Relaxed crystal structures

TcRh4 (R-3m), relaxed in r2SCAN:
{"group": "R-3m", "cell": {"a": 2.687, "c": 33.097}, "sites": [["Tc", "3a", 0, 0, 0], ["Rh", "6c", 0, 0, 0.1996], ["Rh", "6c", 0, 0, 0.399]]}

TcRh5 (P-6m2), relaxed in r2SCAN:
{"group": "P-6m2", "cell": {"a": 2.697, "c": 13.149}, "sites": [["Tc", "1a", 0, 0, 0], ["Rh", "2h", "1/3", "2/3", 0.162], ["Rh", "2i", "2/3", "1/3", 0.334], ["Rh", "1b", 0, 0, 0.5]]}

TcRh3 (R-3m), relaxed in r2SCAN:
{"group": "R-3m", "cell": {"a": 2.689, "c": 52.977}, "sites": [["Tc", "6c", 0, 0, 0.0626], ["Rh", "6c", 0, 0, 0.1873], ["Rh", "6c", 0, 0, 0.3117], ["Rh", "6c", 0, 0, 0.4369]]}

TcRh5 (P4/mmm), relaxed in r2SCAN:
{"group": "P4/mmm", "cell": {"a": 2.684, "c": 11.475}, "sites": [["Tc", "1a", 0, 0, 0], ["Rh", "2h", 0.5, 0.5, 0.1635], ["Rh", "2g", 0, 0, 0.3362], ["Rh", "1d", 0.5, 0.5, 0.5]]}

TcRh3 (P-3m1), relaxed in r2SCAN:
{"group": "P-3m1", "cell": {"a": 2.702, "c": 17.511}, "sites": [["Tc", "2d", "1/3", "2/3", 0.0607], ["Rh", "2d", "2/3", "1/3", 0.1847], ["Rh", "2c", 0, 0, 0.3135], ["Rh", "2d", "1/3", "2/3", 0.4378]]}

TcRh2 (P-3m1), relaxed in r2SCAN:
{"group": "P-3m1", "cell": {"a": 2.692, "c": 6.622}, "sites": [["Tc", "1a", 0, 0, 0], ["Rh", "2d", "1/3", "2/3", 0.3263]]}

TcRh (R-3m), relaxed in PBEsol:
{"group": "R-3m", "cell": {"a": 2.677, "c": 13.256}, "sites": [["Tc", "3a", 0, 0, 0], ["Rh", "3b", 0, 0, 0.5]]}

TcRh2 (P63/mmc), relaxed in r2SCAN:
{"group": "P6_3/mmc", "cell": {"a": 2.71, "c": 13.106}, "sites": [["Tc", "2b", 0, 0, 0.25], ["Rh", "4f", "1/3", "2/3", 0.0889]]}

TcRh2 (P-6m2), relaxed in PBEsol:
{"group": "P-6m2", "cell": {"a": 2.701, "c": 12.971}, "sites": [["Tc", "1a", 0, 0, 0], ["Rh", "2h", "1/3", "2/3", 0.1624], ["Rh", "2i", "2/3", "1/3", 0.3385], ["Tc", "1d", "1/3", "2/3", 0.5]]}

TcRh3 (P63/mmc), relaxed in PBEsol:
{"group": "P6_3/mmc", "cell": {"a": 2.687, "c": 17.435}, "sites": [["Rh", "2a", 0, 0, 0], ["Rh", "4f", "1/3", "2/3", 0.1286], ["Tc", "2d", "1/3", "2/3", 0.75]]}

Tc2Rh3 (R-3m), relaxed in r2SCAN:
{"group": "R-3m", "cell": {"a": 2.707, "c": 32.87}, "sites": [["Rh", "3a", 0, 0, 0], ["Rh", "6c", 0, 0, 0.1311], ["Tc", "6c", 0, 0, 0.4005]]}

TcRh2 (R-3m), relaxed in r2SCAN:
{"group": "R-3m", "cell": {"a": 2.702, "c": 19.712}, "sites": [["Tc", "3a", 0, 0, 0], ["Rh", "6c", 0, 0, 0.2241]]}
